Relaxed crystal structures

YRu4B4 (P42/nmc), relaxed in r2SCAN:
{"group": "P4_2/nmc", "origin": 2, "cell": {"a": 5.343, "c": 7.307}, "sites": [["Y", "2a", 0.75, 0.25, 0.75], ["Ru", "8g", 0.25, 0.5054, 0.6117], ["B", "8g", 0.25, 0.0764, 0.9017]]}

YOs4B4 (P42/nmc), relaxed in r2SCAN:
{"group": "P4_2/nmc", "origin": 2, "cell": {"a": 5.377, "c": 7.384}, "sites": [["Y", "2a", 0.75, 0.25, 0.75], ["Os", "8g", 0.25, 0.5046, 0.6127], ["B", "8g", 0.25, 0.075, 0.9031]]}

YFe4B4 (P42/nmc), relaxed in r2SCAN:
{"group": "P4_2/nmc", "origin": 2, "cell": {"a": 5.084, "c": 7.001}, "sites": [["Y", "2a", 0.75, 0.25, 0.75], ["Fe", "8g", 0.25, 0.5063, 0.6138], ["B", "8g", 0.25, 0.0785, 0.9071]]}

YCo4B4 (P42/nmc), relaxed in PBEsol:
{"group": "P4_2/nmc", "origin": 2, "cell": {"a": 4.957, "c": 6.901}, "sites": [["Y", "2a", 0.75, 0.25, 0.75], ["Co", "8g", 0.25, 0.5034, 0.6146], ["B", "8g", 0.25, 0.0735, 0.9106]]}
